Relaxed crystal structures

SrIrO3 (C2/c), relaxed in PBEsol:
{"group": "C2/c", "cell": {"a": 5.51, "b": 9.573, "c": 14.191, "beta": 93.45}, "sites": [["Sr", "4e", 0, 0.0007, 0.25], ["Sr", "8f", 0.0117, 0.3388, 0.6042], ["Ir", "4a", 0, 0, 0], ["Ir", "8f", 0.0199, 0.3333, 0.1521], ["O", "4e", 0, 0.4917, 0.25], ["O", "8f", 0.0674, 0.1425, 0.0992], ["O", "8f", 0.1682, 0.1028, 0.9012], ["O", "8f", 0.1905, 0.4043, 0.4585], ["O", "8f", 0.231, 0.2627, 0.2637]]}

CsIrO4 (I41/a), relaxed in r2SCAN:
{"group": "I4_1/a", "origin": 2, "cell": {"a": 6.095, "c": 13.894}, "sites": [["Cs", "4a", 0, 0.25, 0.125], ["Ir", "4b", 0, 0.25, 0.625], ["O", "16f", 0.1018, 0.0355, 0.6973]]}
